Relaxed point defects in Zn2GeO4 (P4122)

Each is one defect in a periodic cell, named by the atoms that it adds and removes. Nearby atoms may have rearranged, and its site needn't be the most stable one. Unless it was free, the lattice is the bulk crystal's, which may come from another functional.

O in place of one Zn atom (Ge16O65Zn31, charge -3, atomic moments summing to 0.9 μB), loosely relaxed in r2SCAN:
112
Lattice="5.9345 5.9345 -8.2563 5.9345 -5.9345 -8.2563 -5.9345 5.9345 -8.2563" pbc="T T T"
Zn 4.759 5.943 -22.833
Zn 5.934 4.474 -20.67
O 4.338 5.689 -20.59
O 7.581 3.069 -20.517
O 2.837 4.383 -18.756
O 6.174 1.62 -18.658
Ge 1.491 2.921 -18.576
Ge 7.448 2.971 -18.605
O 6.143 4.324 -18.588
O 2.974 1.746 -18.47
O 8.827 1.61 -18.445
O 2.844 7.549 -18.443
Zn 4.427 4.459 -17.603
O 1.682 2.804 -16.702
O 7.577 2.885 -16.704
O 1.586 8.794 -16.651
O 10.257 0.096 -16.61
O 4.555 0.265 -16.574
Ge 3.066 1.469 -16.625
O 4.325 6.143 -16.567
Ge 2.954 7.423 -16.553
O 7.586 0.194 -16.538
Zn 6.042 1.528 -16.502
Ge 8.987 1.456 -16.535
O 1.604 6.112 -16.484
O 4.415 2.913 -16.382
Zn 1.463 4.362 -15.548
Zn 7.41 4.456 -15.476
O 0.761 0.451 -15.307
O 3.173 1.609 -14.671
O 8.976 1.579 -14.638
O 3.071 7.56 -14.63
Zn 4.562 0.035 -14.494
Ge 4.495 2.997 -14.476
O -0.198 4.296 -14.499
O 5.734 4.378 -14.487
Zn 4.486 5.951 -14.478
O 5.799 1.655 -14.412
O -0.228 7.463 -14.437
O -0.195 10.102 -14.438
O 3.119 -1.576 -14.305
O 3.062 4.335 -14.338
O -0.444 1.657 -13.772
Zn 1.475 1.413 -13.643
Zn 1.468 7.417 -13.454
Zn 7.458 1.555 -13.384
O 4.328 3.112 -12.558
O -1.641 8.977 -12.551
O -1.749 3.209 -12.499
Ge 2.997 -1.453 -12.404
Ge 8.901 -1.456 -12.41
Zn 5.956 -1.43 -12.378
O 1.633 -0.199 -12.423
O 4.362 -0.167 -12.378
O 7.539 -0.158 -12.441
Ge 2.924 4.449 -12.445
Zn -0.062 4.468 -12.414
O 1.561 5.733 -12.449
O -1.629 5.791 -12.395
O 4.263 5.77 -12.394
O 7.53 -2.814 -12.259
O 1.602 3.058 -12.286
Zn 5.916 4.635 -12.257
O 7.424 3.136 -12.211
Zn -1.489 1.53 -11.516
Zn 4.464 1.52 -11.383
Zn -1.464 7.419 -11.367
O 6.12 -4.292 -10.482
O 2.897 -1.606 -10.495
O -3.078 4.296 -10.505
O 2.806 4.327 -10.526
Zn 1.423 0.009 -10.378
O 0.16 1.604 -10.391
Ge 1.434 2.959 -10.385
O 6.145 -1.596 -10.287
Zn 7.382 0.03 -10.346
O 6.112 1.651 -10.331
Ge 7.391 3.073 -10.297
O 0.157 4.324 -10.331
Zn 1.411 5.93 -10.337
O 2.851 1.605 -10.203
O 6.05 4.392 -10.193
Zn 4.486 -1.583 -9.261
Zn 4.315 4.312 -9.313
Zn -1.576 4.534 -9.311
O -3.789 5.821 -8.583
O 1.595 2.862 -8.458
O 1.571 0.184 -8.284
O 4.304 0.154 -8.321
Ge 2.944 1.442 -8.291
Zn 5.929 1.412 -8.267
Zn -0.021 1.467 -8.306
O 4.346 -3.12 -8.057
O 4.305 2.796 -8.107
O -1.61 2.892 -8.132
Zn 1.518 4.469 -7.257
Zn -4.43 4.505 -7.193
O 3.029 1.579 -6.38
Ge 4.403 -2.98 -6.167
Zn 4.461 -0.052 -6.223
O -0.197 1.629 -6.207
Ge 4.415 2.909 -6.179
Ge -1.465 2.996 -6.232
O -0.16 4.342 -6.243
O 3.052 -1.593 -6.072
O 3.08 4.317 -6.064
Zn 1.461 1.523 -5.136
O 1.55 -0.176 -4.307
O -1.58 3.101 -4.318
Ge 2.884 -1.377 -4.09
Zn -1.487 1.518 -3.142
Zn 0.31 0.377 -0.812

O in place of one Ge atom (Ge15O65Zn32, charge -2), loosely relaxed in r2SCAN:
112
Lattice="5.9345 5.9345 -8.2563 5.9345 -5.9345 -8.2563 -5.9345 5.9345 -8.2563" pbc="T T T"
Zn 4.512 5.944 -22.737
O 4.336 5.759 -20.655
Zn 5.916 4.494 -20.632
O 7.514 3.065 -20.466
Zn 4.438 7.411 -19.623
O 2.871 4.356 -18.767
O 6.081 1.605 -18.582
O 6.097 4.335 -18.551
Ge 1.515 2.939 -18.547
Ge 7.374 2.972 -18.549
O 8.757 1.605 -18.415
O 2.864 7.53 -18.431
Zn 4.401 4.384 -17.497
O 1.449 2.918 -16.726
O 7.54 2.877 -16.662
O 1.605 8.756 -16.689
O 10.29 0.221 -16.556
O 7.489 0.227 -16.48
Zn 0.096 1.505 -16.545
Zn 5.763 1.496 -16.523
Ge 8.887 1.49 -16.514
O 1.604 6.111 -16.494
O 4.33 6.121 -16.533
Ge 2.963 7.379 -16.518
O 2.914 0.727 -16.384
O 4.461 2.948 -16.273
Zn 1.536 4.373 -15.528
Zn 7.375 4.436 -15.457
Zn 1.502 10.23 -15.411
O 9.038 1.6 -14.617
O 3.063 7.547 -14.606
O -0.15 1.596 -14.456
Ge -1.444 2.966 -14.484
Ge 4.437 2.958 -14.452
O -0.167 4.328 -14.482
Zn -1.416 5.927 -14.467
O -0.187 10.269 -14.497
Zn 4.42 0.084 -14.366
O 5.792 1.601 -14.43
O 5.754 4.36 -14.396
Zn 4.5 5.933 -14.434
O -0.181 7.551 -14.447
O 3.06 -1.606 -14.254
O 3.063 4.371 -14.252
O 3.241 1.632 -14.104
Zn 7.433 1.504 -13.451
Zn 1.51 1.514 -13.412
Zn 1.49 7.417 -13.41
O -1.583 3.055 -12.571
O -1.598 9.038 -12.584
Ge 8.886 -1.454 -12.409
Zn 5.944 -1.417 -12.397
O 1.583 -0.203 -12.386
O 7.559 -0.142 -12.429
O 4.394 3.207 -12.427
Zn 0.013 4.494 -12.4
Ge 2.98 4.492 -12.358
Zn 5.924 4.547 -12.358
O -1.588 5.727 -12.394
O 1.59 5.767 -12.375
O 7.492 -2.766 -12.315
Ge 2.957 -1.479 -12.346
O 4.332 -0.228 -12.26
O 4.3 5.815 -12.342
O 1.589 3.114 -12.188
O 7.552 3.066 -12.247
Zn 4.411 1.532 -11.419
Zn -1.516 7.44 -11.369
O -3.198 7.542 -10.557
O 2.835 -1.613 -10.45
O -3.062 4.3 -10.54
O 6.086 -4.347 -10.36
O 6.12 -1.593 -10.36
O 6.112 1.618 -10.37
O 2.843 4.363 -10.434
Zn 1.412 0.001 -10.313
Zn 7.36 -0.014 -10.336
O 0.172 1.622 -10.331
Ge 1.469 2.984 -10.303
Ge 7.406 2.965 -10.349
O 0.173 4.338 -10.272
O 6.17 4.366 -10.274
Zn 1.413 5.948 -10.296
O 2.841 1.614 -10.166
Zn -1.524 4.323 -9.364
Zn 4.483 -1.499 -9.325
Zn 4.47 4.47 -9.303
O 1.593 2.865 -8.396
O -4.185 5.835 -8.358
O 4.325 0.187 -8.295
Zn 5.935 1.418 -8.29
Ge 2.961 1.471 -8.265
O 1.6 0.189 -8.226
Zn -0.005 1.428 -8.233
O -1.733 5.91 -8.234
O 4.32 -3.063 -8.116
O -1.616 2.837 -8.093
O 4.332 2.859 -8.121
Zn 1.458 4.479 -7.221
O 3.086 1.61 -6.362
O -0.188 1.629 -6.156
Ge -1.482 2.982 -6.179
Ge 4.457 2.979 -6.214
O -0.236 4.373 -6.236
O 3.092 -1.619 -6.076
O 3.08 4.354 -6.08
Zn 1.51 1.526 -5.12
O -1.628 3.072 -4.281
Ge 2.974 -1.491 -4.183
O 1.612 -0.22 -4.25
Zn -1.506 1.523 -3.062
Zn 1.53 0.074 -2.156

O in place of one Ge atom (Ge15O65Zn32, charge -4), loosely relaxed in r2SCAN:
112
Lattice="5.9345 5.9345 -8.2563 5.9345 -5.9345 -8.2563 -5.9345 5.9345 -8.2563" pbc="T T T"
Zn 4.488 5.956 -22.75
O 4.312 3.101 -20.816
Zn 5.899 4.499 -20.62
O 4.328 5.777 -20.65
O 7.498 3.094 -20.469
Zn 4.424 7.442 -19.631
O 2.872 4.389 -18.766
O 2.772 1.622 -18.675
O 6.125 1.617 -18.63
Ge 1.525 2.954 -18.557
Ge 7.397 2.977 -18.562
O 6.102 4.338 -18.545
O 8.814 1.666 -18.442
O 2.851 7.542 -18.429
Zn 4.396 4.387 -17.508
O 7.562 2.872 -16.67
O 1.456 3.014 -16.735
O 1.584 8.756 -16.695
O 7.794 0.195 -16.551
O 10.446 0.287 -16.566
Ge 9.008 1.521 -16.556
Zn 0.252 1.517 -16.456
Zn 5.833 1.53 -16.521
O 1.581 6.137 -16.49
O 4.309 6.122 -16.544
Ge 2.955 7.4 -16.509
O 4.516 2.963 -16.289
Zn 1.524 4.424 -15.499
Zn 7.365 4.436 -15.474
Zn 1.452 10.206 -15.394
Zn 4.201 0.046 -14.805
O 9.064 1.639 -14.628
O 3.026 7.514 -14.587
Ge 4.438 2.918 -14.465
Ge -1.443 2.994 -14.466
O -0.179 4.372 -14.457
Zn 4.48 5.89 -14.453
Zn -1.448 5.96 -14.459
O -0.227 10.268 -14.451
O -0.162 1.633 -14.405
O 5.766 1.604 -14.378
O 5.76 4.351 -14.395
O -0.212 7.575 -14.44
O 8.979 -1.566 -14.327
O 3.161 1.627 -14.32
O 3.061 4.373 -14.261
Zn 7.432 1.509 -13.485
Zn 1.53 1.503 -13.416
Zn 1.455 7.432 -13.378
O -1.606 3.089 -12.567
O 4.359 3.164 -12.474
Ge 2.959 -1.457 -12.357
Zn 5.914 -1.351 -12.388
Ge 8.869 -1.44 -12.424
O 1.567 -0.192 -12.391
O 7.56 -0.116 -12.417
Zn -0.003 4.52 -12.383
Ge 2.972 4.484 -12.36
Zn 5.922 4.534 -12.37
O -1.612 5.762 -12.392
O 1.595 5.772 -12.365
O 7.511 -2.776 -12.272
O 4.292 -0.201 -12.284
O 7.548 3.069 -12.262
O 4.305 5.788 -12.336
O 1.609 3.096 -12.22
Zn 4.411 1.518 -11.432
Zn -1.531 7.453 -11.324
O -3.076 4.296 -10.543
O 2.855 4.347 -10.45
O 6.12 -4.319 -10.361
O 2.827 -1.578 -10.447
O 6.109 -1.563 -10.377
O 0.164 1.598 -10.352
O 6.101 1.616 -10.37
Ge 7.393 2.974 -10.361
O 0.151 4.293 -10.368
Zn 1.409 0.003 -10.314
Zn 7.369 -0.002 -10.329
Ge 1.446 2.983 -10.332
O 6.137 4.346 -10.321
Zn -4.379 6.01 -10.303
O 2.832 1.622 -10.164
Zn 1.37 5.92 -10.234
Zn 4.483 -1.462 -9.338
Zn 4.464 4.525 -9.289
Zn -1.618 4.515 -9.24
O 1.553 2.886 -8.419
O 4.302 0.217 -8.291
Ge 2.932 1.511 -8.264
Zn 5.909 1.451 -8.282
O -4.496 5.833 -8.251
O 1.581 0.209 -8.224
Zn -0.032 1.459 -8.243
O -2.96 5.783 -8.238
O 4.353 -3.002 -8.106
O -1.633 2.826 -8.058
O 4.308 2.89 -8.116
O -0.583 5.623 -8.123
Zn 1.113 4.614 -7.374
O 3.047 1.625 -6.36
Ge 4.401 3.007 -6.198
O 3.078 -1.585 -6.068
O -0.223 1.546 -6.14
Ge -1.502 2.929 -6.12
O -0.209 4.203 -6.039
O -2.905 4.277 -5.98
Zn 1.462 1.549 -5.113
Ge 2.955 -1.461 -4.167
O 1.6 -0.188 -4.208
O -1.689 3.037 -4.234
Zn -1.46 1.498 -3.059

O in place of one Ge atom (Ge15O65Zn32, charge -1, atomic moments summing to 0.9 μB), loosely relaxed in r2SCAN:
112
Lattice="5.9345 5.9345 -8.2563 5.9345 -5.9345 -8.2563 -5.9345 5.9345 -8.2563" pbc="T T T"
Zn 4.505 5.952 -22.723
Zn 5.92 4.503 -20.629
O 4.331 5.759 -20.643
O 7.522 3.067 -20.474
Zn 4.44 7.414 -19.618
O 2.871 4.35 -18.753
O 6.087 1.603 -18.586
Ge 7.38 2.972 -18.56
O 6.107 4.337 -18.556
Ge 1.508 2.953 -18.536
O 8.765 1.605 -18.418
O 2.861 7.544 -18.425
Zn 4.417 4.398 -17.503
O 1.448 2.924 -16.718
O 7.545 2.878 -16.667
O 1.609 8.774 -16.682
O 10.299 0.228 -16.551
O 4.166 -0.013 -16.477
O 7.494 0.226 -16.48
O 2.964 0.781 -16.505
Zn 0.066 1.544 -16.534
Zn 5.845 1.536 -16.505
Ge 8.894 1.491 -16.514
O 1.6 6.123 -16.494
O 4.329 6.125 -16.533
Ge 2.964 7.382 -16.514
O 4.476 2.931 -16.306
Zn 1.512 4.395 -15.525
Zn 7.382 4.444 -15.461
Zn 1.509 10.22 -15.386
O 9.028 1.604 -14.611
O 3.065 7.546 -14.602
Ge -1.454 2.972 -14.47
Ge 4.424 2.955 -14.489
O -0.18 4.336 -14.474
Zn -1.423 5.936 -14.461
O -0.186 10.279 -14.495
O -0.158 1.603 -14.448
O 5.778 1.599 -14.421
O 5.747 4.349 -14.415
Zn 4.498 5.927 -14.441
O -0.181 7.558 -14.442
O 3.073 -1.606 -14.253
Zn 4.482 0.066 -14.313
O 3.185 1.576 -14.3
O 3.057 4.349 -14.274
Zn 1.51 1.51 -13.412
Zn 7.432 1.497 -13.434
Zn 1.487 7.413 -13.41
O -1.596 3.065 -12.558
O -1.593 9.035 -12.572
O 4.349 3.132 -12.491
Ge 8.892 -1.461 -12.396
Zn 5.947 -1.449 -12.379
O 1.591 -0.196 -12.392
O 7.55 -0.163 -12.423
Zn 0.006 4.502 -12.4
Ge 2.97 4.473 -12.375
Zn 5.915 4.491 -12.388
O -1.599 5.738 -12.382
O 1.596 5.758 -12.387
O 7.514 -2.804 -12.279
Ge 2.959 -1.478 -12.345
O 4.333 -0.214 -12.274
O 4.311 5.773 -12.347
O 1.585 3.099 -12.201
O 7.543 3.073 -12.238
Zn 4.427 1.52 -11.37
Zn -1.518 7.445 -11.363
Zn 4.428 7.433 -11.337
O 2.842 -1.612 -10.454
O -3.076 4.325 -10.521
O 2.848 4.35 -10.451
O -3.187 7.513 -10.464
O 6.085 -4.339 -10.353
O 6.115 -1.589 -10.353
O 6.117 1.625 -10.355
Zn 1.416 0.002 -10.311
Zn 7.361 -0.008 -10.33
O 0.174 1.623 -10.331
Ge 1.472 2.979 -10.308
Ge 7.407 2.975 -10.337
O 0.179 4.341 -10.279
O 6.158 4.371 -10.276
Zn 1.421 5.949 -10.307
O 2.843 1.61 -10.16
Zn -1.516 4.292 -9.382
Zn 4.476 -1.489 -9.314
Zn 4.457 4.474 -9.294
O 1.595 2.868 -8.4
O 4.326 0.193 -8.291
Zn 5.931 1.426 -8.277
Ge 2.964 1.475 -8.258
O -4.138 5.905 -8.308
O 1.602 0.193 -8.225
Zn -0.003 1.427 -8.238
O 4.312 -3.055 -8.107
O -1.615 2.842 -8.09
O 4.332 2.868 -8.116
Zn 1.472 4.474 -7.222
O 3.085 1.611 -6.356
O -0.19 1.623 -6.16
Ge -1.478 2.974 -6.179
Ge 4.456 2.98 -6.209
O -0.227 4.368 -6.234
O 3.083 -1.613 -6.062
O 3.081 4.351 -6.065
Zn 1.501 1.52 -5.146
O -1.617 3.073 -4.278
Ge 2.967 -1.479 -4.171
O 1.596 -0.213 -4.239
Zn 1.455 0.067 -2.202

O in place of one Ge atom (Ge15O65Zn32, charge -3, atomic moments summing to 0.9 μB), loosely relaxed in r2SCAN:
112
Lattice="5.9345 5.9345 -8.2563 5.9345 -5.9345 -8.2563 -5.9345 5.9345 -8.2563" pbc="T T T"
O 4.303 3.107 -20.818
O 4.319 5.782 -20.653
Zn 5.89 4.506 -20.618
O 7.502 3.093 -20.486
Zn 4.428 7.439 -19.628
O 2.866 4.383 -18.767
O 2.747 1.606 -18.695
O 6.126 1.612 -18.652
Ge 1.522 2.963 -18.554
Ge 7.392 2.978 -18.575
O 6.101 4.338 -18.559
O 8.804 1.66 -18.443
O 2.857 7.561 -18.418
Zn 4.403 4.394 -17.511
O 7.553 2.871 -16.682
O 1.44 2.99 -16.734
O 1.596 8.765 -16.673
O 7.733 0.209 -16.556
O 10.406 0.278 -16.568
Zn 5.816 1.509 -16.557
Ge 8.975 1.522 -16.55
Zn 0.135 1.579 -16.5
O 1.587 6.135 -16.49
O 4.318 6.119 -16.539
Ge 2.964 7.39 -16.501
O 2.8 0.101 -16.387
O 4.53 2.96 -16.305
Zn 1.526 4.412 -15.508
Zn 7.372 4.429 -15.48
Zn 1.436 10.138 -15.323
Zn 4.399 0.02 -14.618
O 9.054 1.635 -14.621
O 3.035 7.516 -14.585
Zn 10.415 0.029 -14.49
Ge 4.45 2.918 -14.488
Ge -1.452 2.996 -14.46
O -0.183 4.368 -14.465
Zn 4.491 5.888 -14.451
Zn -1.449 5.959 -14.454
O -0.247 10.275 -14.455
O -0.161 1.635 -14.423
O 3.194 1.577 -14.371
O 5.793 1.61 -14.38
O 5.769 4.347 -14.394
O -0.214 7.583 -14.436
O 3.072 4.347 -14.274
Zn 1.553 1.49 -13.45
Zn 7.447 1.523 -13.453
Zn 1.455 7.419 -13.377
O -1.606 3.092 -12.552
O 4.363 3.138 -12.487
Ge 2.955 -1.46 -12.371
Zn 5.917 -1.383 -12.37
Ge 8.866 -1.435 -12.43
O 1.568 -0.196 -12.41
O 7.554 -0.113 -12.407
Zn 0.012 4.513 -12.401
Ge 2.979 4.464 -12.374
Zn 5.925 4.509 -12.378
O -1.6 5.763 -12.382
O 1.607 5.755 -12.386
O 7.502 -2.769 -12.27
O 4.3 -0.196 -12.325
O 4.315 5.768 -12.342
O 1.622 3.073 -12.236
O 7.569 3.091 -12.221
Zn 4.429 1.507 -11.412
Zn -1.537 7.466 -11.327
O 2.832 -1.58 -10.464
O -3.061 4.344 -10.479
O 2.862 4.333 -10.462
O 6.094 -4.307 -10.365
O 6.105 -1.555 -10.369
O 0.171 1.594 -10.356
O 6.109 1.638 -10.351
O 0.183 4.289 -10.384
Zn 1.411 -0.002 -10.321
Zn 7.366 0.008 -10.327
Ge 1.463 2.965 -10.344
Ge 7.404 2.991 -10.327
O 6.157 4.377 -10.288
Zn 1.392 5.921 -10.266
O 2.843 1.608 -10.168
Zn 4.472 -1.462 -9.334
Zn -1.515 4.445 -9.298
Zn 4.452 4.513 -9.29
O 1.559 2.879 -8.426
O 4.304 0.213 -8.285
Zn 5.91 1.44 -8.271
Ge 2.932 1.5 -8.263
O 1.584 0.199 -8.229
Zn -0.023 1.447 -8.247
O -4.505 5.846 -8.179
O 4.33 -3.001 -8.106
O -1.627 2.825 -8.066
O 4.305 2.886 -8.114
O -0.716 5.638 -8.126
Zn 1.182 4.597 -7.348
O 3.045 1.623 -6.357
Ge 4.387 3.006 -6.197
O 3.075 -1.59 -6.053
O -0.215 1.555 -6.141
Ge -1.491 2.928 -6.136
O 3.023 4.373 -6.083
O -0.196 4.221 -6.049
O -2.887 4.286 -6.003
Zn 1.468 1.55 -5.109
O 1.6 -0.19 -4.206
O -1.681 3.042 -4.248
Ge 2.97 -1.447 -4.146
Zn -1.488 1.488 -3.081
Zn 1.492 0.102 -2.126

O in place of one Ge atom (Ge15O65Zn32, charge +1, atomic moments summing to 0.9 μB), loosely relaxed in r2SCAN:
112
Lattice="5.9345 5.9345 -8.2563 5.9345 -5.9345 -8.2563 -5.9345 5.9345 -8.2563" pbc="T T T"
Zn 4.494 5.955 -22.715
O 4.329 3.098 -20.816
Zn 5.919 4.509 -20.628
O 4.325 5.763 -20.636
O 7.52 3.069 -20.471
Zn 4.445 7.419 -19.611
O 2.749 1.558 -18.676
O 2.869 4.328 -18.743
O 6.077 1.608 -18.554
Ge 1.498 2.976 -18.551
Ge 7.386 2.982 -18.566
O 6.107 4.34 -18.554
O 8.766 1.611 -18.417
O 2.862 7.545 -18.425
Zn 4.433 4.427 -17.518
O 1.501 2.901 -16.704
O 7.538 2.884 -16.664
O 1.609 8.774 -16.684
O 10.303 0.239 -16.556
O 4.148 -0.017 -16.471
O 7.492 0.236 -16.477
O 2.969 0.76 -16.51
Ge 8.895 1.499 -16.513
Zn 0.029 1.561 -16.537
Zn 5.887 1.553 -16.496
O 1.597 6.12 -16.5
O 4.33 6.12 -16.529
Ge 2.964 7.381 -16.513
O 4.426 2.91 -16.326
Zn 1.495 4.423 -15.513
Zn 1.493 10.183 -15.361
O 9.027 1.611 -14.612
O 3.066 7.547 -14.602
O -0.148 1.609 -14.481
O 5.765 1.602 -14.461
Ge -1.461 2.98 -14.463
Ge 4.422 2.967 -14.474
O -0.182 4.34 -14.477
O 5.746 4.336 -14.451
Zn -1.426 5.95 -14.46
O -0.197 10.288 -14.481
O 3.175 1.547 -14.355
Zn 4.496 5.936 -14.445
O -0.183 7.566 -14.438
O 3.073 -1.607 -14.253
Zn 4.496 0.038 -14.305
O 3.057 4.327 -14.287
Zn 1.494 1.505 -13.408
Zn 7.431 1.488 -13.432
Zn 1.484 7.417 -13.417
O -1.591 3.068 -12.559
O 4.324 -2.862 -12.525
O 4.346 3.1 -12.521
Zn 5.938 -1.471 -12.364
Ge 8.897 -1.457 -12.397
O 1.598 -0.19 -12.398
O 7.531 -0.181 -12.416
Zn 0.007 4.507 -12.402
Ge 2.966 4.475 -12.379
Zn 5.922 4.466 -12.407
O -1.607 5.746 -12.374
O 1.603 5.761 -12.394
O 4.332 5.754 -12.355
Ge 2.956 -1.48 -12.348
O 4.341 -0.205 -12.293
O 7.516 -2.836 -12.249
O 1.597 3.097 -12.214
O 7.536 3.074 -12.246
Zn -1.5 7.443 -11.368
Zn 4.434 1.514 -11.341
Zn 4.428 7.422 -11.339
O 2.843 -1.603 -10.46
O -3.076 4.33 -10.517
O 2.856 4.351 -10.464
O 6.12 1.629 -10.353
O 6.099 -4.337 -10.312
O 6.113 -1.596 -10.322
Zn 1.42 0.013 -10.313
Zn 7.362 0.003 -10.327
O 0.177 1.629 -10.334
Ge 1.475 2.979 -10.311
Ge 7.412 2.971 -10.335
O 0.189 4.351 -10.293
O 6.158 4.375 -10.286
Zn 1.434 5.952 -10.317
O 2.847 1.616 -10.161
Zn -1.498 4.256 -9.402
Zn 4.45 -1.466 -9.301
Zn 4.456 4.469 -9.292
O 1.596 2.877 -8.406
O 4.325 0.204 -8.287
Zn 5.928 1.436 -8.27
Ge 2.964 1.488 -8.257
O -4.12 5.904 -8.306
O 1.601 0.204 -8.228
Zn -0.003 1.437 -8.247
O 4.319 -3.05 -8.109
O -1.616 2.84 -8.088
O 4.33 2.879 -8.112
Zn 1.477 -1.467 -7.216
Zn 1.472 4.469 -7.225
O 3.079 1.617 -6.353
O -0.193 1.623 -6.163
Ge -1.48 2.97 -6.181
Ge 4.451 2.98 -6.207
O -0.223 4.369 -6.225
O 3.083 -1.603 -6.054
O 3.073 4.352 -6.054
Zn 1.492 1.513 -5.177
Ge 2.974 -1.485 -4.166
O 1.59 -0.203 -4.213
Zn 1.44 0.039 -2.202

Zn in place of one O atom (Ge16O63Zn33, charge +4), loosely relaxed in r2SCAN:
112
Lattice="5.9345 5.9345 -8.2563 5.9345 -5.9345 -8.2563 -5.9345 5.9345 -8.2563" pbc="T T T"
Zn 4.556 5.922 -22.844
O 4.342 3.137 -20.788
Zn 5.922 4.585 -20.652
O 4.207 5.87 -20.62
O 7.507 3.13 -20.5
O 2.84 4.341 -18.754
O 6.085 1.654 -18.659
Ge 7.384 3.005 -18.613
O 6.101 4.375 -18.583
O 2.851 1.596 -18.454
O 8.747 1.615 -18.453
Zn 1.426 5.86 -18.468
O 2.834 7.51 -18.412
Zn 4.445 4.473 -17.581
Zn 5.9 1.47 -16.68
O 1.632 2.853 -16.686
O 7.498 2.873 -16.695
O 1.552 8.763 -16.685
O 10.233 0.205 -16.613
Ge 2.937 1.435 -16.575
Ge 8.879 1.501 -16.556
O 1.599 0.16 -16.531
O 4.353 0.201 -16.536
O 1.57 6.125 -16.465
O 4.311 6.11 -16.518
Ge 2.946 7.39 -16.487
O 7.467 0.258 -16.443
O 4.367 2.826 -16.366
Zn 1.421 4.44 -15.518
Zn 1.447 10.361 -15.511
O 9.086 1.633 -14.685
O 3.125 1.578 -14.642
O 3.058 7.522 -14.593
Zn 4.315 -0.115 -14.539
O -0.151 1.624 -14.481
Ge 4.271 3.091 -14.536
O 5.701 4.258 -14.526
O -0.188 10.289 -14.457
O -0.183 4.347 -14.444
Zn -1.448 5.956 -14.449
Zn 4.519 5.961 -14.447
O -0.219 7.565 -14.42
Ge -1.48 8.93 -14.445
O 9.006 -1.558 -14.281
O 2.99 4.334 -14.21
Zn 1.474 1.52 -13.421
Zn 1.445 7.514 -13.442
Zn 8.692 1.371 -12.864
O 4.751 2.612 -12.81
Zn 6.226 1.363 -12.575
O -1.649 2.997 -12.56
Zn 5.894 -1.578 -12.38
Ge 2.931 -1.469 -12.391
Ge 8.893 -1.509 -12.394
O 4.369 -0.169 -12.423
O 1.626 -0.129 -12.398
O 7.46 -0.136 -12.448
Zn 5.902 4.438 -12.431
Zn -0.06 4.493 -12.371
O -1.637 5.736 -12.365
O 4.298 5.67 -12.372
O 1.476 5.852 -12.393
O 7.534 -2.851 -12.253
O 7.569 2.949 -12.252
Ge 2.785 4.646 -12.34
O 1.681 3.099 -12.206
Zn -1.511 7.437 -11.414
Zn 4.417 7.415 -11.348
Zn 4.199 1.379 -11.225
Zn -1.388 1.542 -11.142
O 2.852 -1.566 -10.492
O 6.106 1.554 -10.477
O -3.098 4.305 -10.508
O 2.842 4.382 -10.474
O 6.122 -4.347 -10.391
O 6.094 4.275 -10.37
Ge 7.398 -2.985 -10.341
O 6.108 -1.627 -10.317
Zn 1.437 0.002 -10.263
O 0.24 1.631 -10.274
Ge 1.471 3.023 -10.26
Ge 7.406 2.963 -10.305
O 0.161 4.346 -10.315
Zn 1.363 5.978 -10.281
O 2.794 1.651 -10.084
Zn 4.429 -1.455 -9.296
Zn -1.519 4.427 -9.298
Zn 4.448 4.443 -9.302
O 1.588 2.918 -8.363
Zn 5.92 -4.503 -8.317
O 4.309 0.223 -8.291
O 4.343 -3.055 -8.166
O 1.588 0.213 -8.177
Zn 5.9 1.449 -8.233
Zn 0 1.462 -8.207
Ge 2.936 1.506 -8.189
O -1.643 2.855 -8.097
O 4.321 2.882 -8.092
Zn 1.504 -1.493 -7.233
Zn 1.464 4.501 -7.185
Ge 4.502 -2.942 -6.279
O 3.072 1.636 -6.31
Ge -1.509 2.955 -6.189
O -0.247 4.365 -6.21
O 3.092 -1.612 -6.055
O -0.206 1.621 -6.14
O -2.918 4.308 -6.044
Zn 1.482 1.461 -5.159
O -1.653 3.069 -4.285
Ge 2.961 -1.471 -4.165
O 1.554 -0.259 -4.203
Zn 1.401 -0.026 -2.115
